Relaxed structures: I-42d MgGeP2(001) on F-43m GaAs(100)

1 cell of MgGeP2(001) on 2 of GaAs(100), with [100] along [001]; the film is strained by −1.7% and −1.7% in the plane and +2.3% along its normal. The learned potential PET-MAD placed the film on the substrate, for up to three pairs of terminations. DFT then relaxed up to 6 Å on each side of the interface, with the rest of the substrate held and the rest of the film rigid, and the same atoms of each slab alone.

The interface (16 As, 16 Ga, 7 Ge, 7 Mg and 14 P atoms), relaxed in r2SCAN+rVV10:
60
Lattice="3.9949 3.9949 0 -3.9949 3.9949 0 0 0 56" pbc="T T F"
As 0.002 5.972 7.04
Ga -1.498 5.989 8.826
Ga 1.494 5.989 8.832
As -1.999 3.994 10.152
As 1.998 3.991 10.153
Ga 0 0.022 11.585
Ga -0.001 3.974 11.584
As 0 1.998 13
As 0 5.992 13
Ga -1.998 1.998 14.412
Ga 1.998 1.998 14.412
As -1.998 3.995 15.825
As 1.997 3.995 15.825
Ga 0 0 17.237
Ga 0 3.995 17.237
As 0 1.998 18.65
As 0 5.992 18.65
Ga -1.998 1.998 20.062
Ga 1.998 1.998 20.062
As -1.998 3.995 21.474
As 1.997 3.995 21.474
Ga 0 0 22.887
Ga 0 3.995 22.887
As -0.015 2.001 24.29
As 0.012 5.99 24.303
Ga -1.99 2 25.739
Ga 1.987 2 25.674
As -2.016 4.033 27.114
As 2.01 3.962 27.114
Ga -0.003 4.037 28.491
Ga -0.003 7.956 28.56
As -0.038 2.041 29.893
P 0.052 5.958 29.871
Ge 1.949 5.991 31.247
Mg -1.948 5.984 31.367
P -2.115 3.85 32.657
P 2.032 4.129 32.651
Mg -0.04 3.992 34.045
Ge 3.953 4.009 33.968
P -0.158 6.129 35.346
P 0.077 1.872 35.358
Ge 1.958 2.004 36.705
Mg 1.958 5.998 36.703
P 1.839 3.888 38.057
P -1.92 4.113 38.057
Ge -0.04 4.002 39.413
Mg 3.954 4.001 39.408
P -0.154 2.119 40.765
P 0.076 5.883 40.765
Mg 1.958 2.003 42.118
Ge 1.958 5.998 42.12
P 2.063 4.103 43.447
P -2.113 3.89 43.498
Ge 3.941 4.016 44.779
Mg 0.015 3.95 44.893
P -0.114 6.146 46.152
P -0.02 1.818 46.288
Ge -1.962 5.472 47.318
Mg -2.145 2.296 47.745
P -1.244 4.275 48.972

The strained slab of I-42d MgGeP2(001) alone (7 Ge, 7 Mg and 14 P atoms), relaxed in r2SCAN+rVV10:
28
Lattice="3.9949 3.9949 0 -3.9949 3.9949 0 0 0 33.6" pbc="T T F"
P 0.172 5.06 7.356
Mg -1.814 6.14 8.439
Ge 1.429 5.892 8.9
P -2.257 3.968 9.897
P 2.1 4.061 10.085
Mg -0.122 3.957 11.283
Ge 3.971 4.01 11.443
P -0.148 6.063 12.719
P 0.063 1.908 12.756
Ge 1.956 2.003 14.097
Mg 1.956 5.998 14.094
P 1.837 3.887 15.448
P -1.922 4.112 15.448
Ge -0.042 4.002 16.805
Mg 3.952 4.001 16.8
P -0.157 2.118 18.156
P 0.074 5.882 18.157
Mg 1.956 2.003 19.509
Ge 1.956 5.998 19.512
P 2.061 4.102 20.839
P -2.115 3.889 20.889
Ge 3.939 4.015 22.17
Mg 0.013 3.949 22.285
P -0.116 6.145 23.544
P -0.022 1.817 23.68
Ge -1.964 5.471 24.709
Mg -2.147 2.295 25.137
P -1.247 4.274 26.364

The interface (16 As, 16 Ga, 7 Ge, 7 Mg and 14 P atoms), relaxed in r2SCAN+rVV10:
60
Lattice="3.9949 3.9949 0 -3.9949 3.9949 0 0 0 53.76" pbc="T T F"
Ga -3.994 3.994 6.549
As -0.006 2.286 6.644
As -0.003 5.702 6.644
Ga 1.994 1.995 8.152
Ga 1.993 5.991 8.151
As -2 3.992 9.599
As 1.999 3.991 9.598
Ga 0 0 11.007
Ga 0 3.995 11.007
As 0 1.998 12.419
As 0 5.992 12.419
Ga -1.998 1.998 13.832
Ga 1.998 1.998 13.832
As -1.998 3.995 15.244
As 1.997 3.995 15.244
Ga 0 0 16.657
Ga 0 3.995 16.657
As 0 1.998 18.069
As 0 5.992 18.069
Ga -1.998 1.998 19.481
Ga 1.998 1.998 19.481
As -1.998 3.995 20.894
As 1.997 3.995 20.894
Ga -0.003 4.041 22.296
Ga 0.003 7.944 22.311
As -0.012 2.009 23.626
As -0.041 5.98 23.797
Ga -1.931 1.978 25.092
Ga 1.853 2.105 25.163
As -1.828 4.024 26.482
As 2.301 4.03 26.571
Ga 0.296 4.633 27.748
P -2.94 3.097 28.311
Mg 2.864 3.801 29.289
Ge -1.045 3.645 29.65
P -1.385 5.656 30.786
P -1.067 1.745 30.942
Mg 0.735 5.695 32.196
Ge 0.821 1.673 32.281
P 0.913 3.588 33.594
P -3.281 3.777 33.613
Mg -1.187 3.695 34.956
Ge 2.809 3.695 34.959
P -1.305 1.584 36.31
P -1.069 5.804 36.31
Mg 0.81 1.698 37.662
Ge 0.81 5.694 37.667
P -3.069 3.579 39.019
P 0.696 3.81 39.018
Ge -1.186 3.695 40.373
Mg 2.808 3.695 40.371
P -1.081 1.799 41.701
P -1.262 5.581 41.751
Ge 0.797 1.712 43.032
Mg 0.866 5.641 43.147
P -3.259 3.842 44.406
P 0.83 3.509 44.542
Ge 2.883 3.168 45.571
Mg -1.295 3.987 45.999
P -0.394 5.966 47.225
